Relaxed structures: I4/mcm V5Si3(110) on P63mc PbI2(0001) [4H polytype]

3 cells of V5Si3(110) on 5 of PbI2(0001), with [001] along [11-20]; the film is strained by −0.1% and −2.6% in the plane and +0.9% along its normal. The learned potential PET-MAD placed the film on the substrate, for up to three pairs of terminations. DFT then relaxed up to 6 Å on each side of the interface, with the rest of the substrate held and the rest of the film rigid, and the same atoms of each slab alone.

The interface (40 I, 20 Pb, 36 Si and 60 V atoms), relaxed in r2SCAN+rVV10:
156
Lattice="4.5697 0 0 -2.2849 19.7874 0 0 0 53.76" pbc="T T F"
I -0.002 2.634 7.086
I 2.283 6.591 7.086
I -0.002 10.549 7.086
I 2.283 14.506 7.086
I -0.002 18.464 7.086
Pb 2.284 1.314 8.971
Pb -0.001 5.272 8.971
Pb 2.284 9.229 8.971
Pb -0.001 13.187 8.971
Pb 2.284 17.144 8.971
I 2.281 3.953 10.848
I -0.004 7.91 10.848
I 2.281 11.868 10.848
I -0.004 15.825 10.848
I 2.281 19.783 10.848
I 2.285 1.319 14.177
I 0 5.277 14.177
I 2.285 9.234 14.177
I 0 13.192 14.177
I 2.285 17.149 14.177
Pb 0 2.638 16.059
Pb 2.285 6.596 16.059
Pb 0 10.553 16.059
Pb 2.285 14.511 16.059
Pb 0 18.468 16.059
I 0 0 17.94
I 2.285 3.957 17.94
I 0 7.915 17.94
I 2.285 11.872 17.94
I 0 15.83 17.94
I 0 2.638 21.237
I 2.285 6.596 21.237
I 0 10.553 21.237
I 2.285 14.511 21.237
I 0 18.468 21.237
Pb 2.285 1.319 23.12
Pb 0 5.277 23.12
Pb 2.285 9.234 23.12
Pb 0 13.192 23.12
Pb 2.285 17.149 23.12
I 0 0 25
I 2.285 3.957 25
I 0 7.915 25
I 2.285 11.872 25
I 0 15.83 25
I -0.307 10.338 27.952
I 0.455 2.103 28.336
I 1.606 14.122 28.46
I 1.36 18.061 28.615
Pb 2.661 4.318 28.794
I 0.451 6.473 29.09
Pb 2.039 11.227 29.799
Pb -0.885 19.224 30.323
Pb -0.664 13.92 30.695
I 2.826 3.241 31.85
I -0.138 9.732 31.947
Pb -1.255 16.558 31.984
I 1.514 13.054 33.047
I 1.473 19.615 33.038
I 1.457 6.491 33.052
V 2.627 1.905 34.431
V 2.614 4.427 34.422
V 0.285 11.005 34.447
V 0.279 8.505 34.46
V 2.632 15.106 34.468
Si 0.316 16.345 34.462
V -1.962 17.597 34.489
Si 0.341 3.156 34.572
Si 2.576 9.762 34.601
V 0.323 0.876 35.421
V 0.318 5.441 35.413
V 2.587 7.479 35.428
V 0.315 14.066 35.426
V 2.605 12.034 35.455
V 0.303 18.623 35.451
Si 2.594 0.97 36.708
Si 2.618 5.361 36.706
Si 0.291 7.548 36.719
Si 0.303 11.945 36.72
Si 2.606 14.161 36.72
V -0.814 16.354 36.731
V 1.452 16.354 36.742
Si -1.967 18.552 36.727
V 1.466 3.168 36.778
V 3.748 3.162 36.77
V -0.836 9.75 36.792
V 1.442 9.747 36.792
V 0.313 0.858 38.059
V 0.324 5.464 38.06
V 2.582 7.445 38.063
V 2.588 12.058 38.06
V 0.318 14.036 38.054
V 0.318 18.669 38.052
Si 0.308 16.352 38.947
V 2.6 1.821 39.046
Si 0.314 3.16 38.972
V 2.597 4.498 39.046
Si 2.592 9.753 38.98
V 0.309 8.413 39.054
V 0.31 11.092 39.053
V 2.595 15.012 39.053
V -1.976 17.688 39.055
Si 1.455 6.456 40.053
Si 3.739 6.455 40.053
Si -0.83 13.052 40.053
Si 1.454 13.051 40.053
Si -0.831 19.647 40.053
Si 1.455 19.648 40.053
V 0.314 1.835 41.06
V 0.31 4.482 41.061
V 2.599 8.431 41.06
V 2.595 11.078 41.061
V 0.314 15.026 41.06
V 0.31 17.674 41.061
Si 2.597 3.159 41.161
Si 0.312 9.755 41.161
Si 2.597 16.351 41.161
V 2.598 0.846 42.027
V 2.597 5.472 42.028
V 0.313 7.442 42.027
V 0.312 12.068 42.028
V 2.598 14.038 42.027
V -1.973 18.663 42.028
Si 0.312 0.956 43.367
V 1.465 3.157 43.395
V 3.727 3.158 43.398
Si 0.312 5.361 43.366
Si 2.597 7.552 43.367
V -0.82 9.753 43.395
V 1.442 9.754 43.398
Si 2.596 11.956 43.366
Si 0.312 14.148 43.367
V -0.842 16.35 43.398
V 1.465 16.349 43.395
Si 0.312 18.552 43.366
V 2.597 0.844 44.707
V 2.598 5.473 44.71
V 0.312 7.44 44.707
V 0.313 12.069 44.71
V 2.597 14.035 44.707
V -1.972 18.665 44.71
V 0.311 4.485 45.649
V 2.596 11.081 45.649
V 0.311 17.677 45.649
V 0.311 1.831 45.651
Si 2.595 3.157 45.711
V 2.596 8.427 45.651
Si 0.31 9.753 45.711
V 0.311 15.023 45.651
Si 2.595 16.349 45.711
Si 1.454 6.452 46.72
Si 3.739 6.459 46.724
Si -0.831 13.048 46.72
Si 1.454 13.055 46.724
Si 1.454 19.643 46.72
Si -0.831 19.651 46.724

The strained slab of I4/mcm V5Si3(110) alone (36 Si and 60 V atoms), relaxed in r2SCAN+rVV10:
96
Lattice="4.5697 0 0 -2.2849 19.7874 0 0 0 25.6" pbc="T T F"
Si 0.304 3.155 6.636
Si 2.589 9.751 6.636
Si 0.304 16.347 6.636
V 2.59 1.844 6.758
V 2.589 4.466 6.758
V 0.305 8.44 6.758
V 0.304 11.062 6.758
V 2.59 15.035 6.758
V -1.98 17.657 6.758
V 0.306 0.868 7.717
V 0.303 5.443 7.718
V 2.591 7.464 7.717
V 2.588 12.039 7.718
V 0.306 14.059 7.717
V 0.302 18.635 7.718
Si 2.591 0.972 8.993
V 1.436 3.155 8.971
V 3.744 3.157 8.973
Si 2.588 5.339 8.993
Si 0.306 7.568 8.993
V -0.85 9.751 8.972
V 1.459 9.752 8.972
Si 0.303 11.935 8.993
Si 2.591 14.164 8.993
V -0.826 16.348 8.973
V 1.435 16.346 8.972
Si -1.982 18.531 8.993
V 0.306 0.851 10.305
V 0.304 5.46 10.305
V 2.59 7.447 10.305
V 2.589 12.056 10.305
V 0.306 14.042 10.305
V 0.304 18.652 10.305
Si 0.305 3.156 11.194
Si 2.589 9.752 11.194
Si 0.305 16.347 11.194
V 2.59 1.821 11.318
V 2.589 4.49 11.318
V 0.304 8.417 11.318
V 0.304 11.085 11.318
V 2.589 15.013 11.318
V -1.98 17.681 11.318
Si 1.447 6.453 12.301
Si 3.732 6.453 12.302
Si -0.838 13.049 12.301
Si 1.447 13.048 12.302
Si -0.838 19.644 12.302
Si 1.447 19.645 12.301
V 0.307 1.832 13.309
V 0.303 4.479 13.31
V 2.592 8.428 13.309
V 2.588 11.075 13.31
V 0.307 15.023 13.309
V 0.303 17.671 13.31
Si 2.59 3.156 13.409
Si 0.305 9.752 13.409
Si 2.59 16.348 13.409
V 2.591 0.843 14.275
V 2.59 5.469 14.277
V 0.306 7.439 14.275
V 0.305 12.065 14.277
V 2.591 14.035 14.275
V -1.98 18.66 14.277
Si 0.305 0.953 15.615
V 1.458 3.154 15.644
V 3.72 3.155 15.646
Si 0.304 5.358 15.615
Si 2.589 7.549 15.615
V -0.827 9.75 15.644
V 1.435 9.751 15.646
Si 2.589 11.953 15.615
Si 0.305 14.145 15.615
V -0.85 16.347 15.646
V 1.458 16.346 15.644
Si 0.304 18.549 15.615
V 2.59 0.841 16.956
V 2.591 5.47 16.958
V 0.305 7.437 16.956
V 0.306 12.066 16.958
V 2.59 14.032 16.956
V -1.979 18.662 16.958
V 0.304 1.828 17.899
V 0.304 4.482 17.897
V 2.589 8.424 17.899
V 2.589 11.078 17.897
V 0.304 15.02 17.899
V 0.304 17.674 17.897
Si 2.587 3.155 17.959
Si 0.303 9.75 17.959
Si 2.587 16.346 17.959
Si 1.446 6.449 18.968
Si 3.731 6.456 18.972
Si -0.839 13.045 18.968
Si 1.446 13.052 18.972
Si -0.838 19.648 18.972
Si 1.446 19.64 18.968
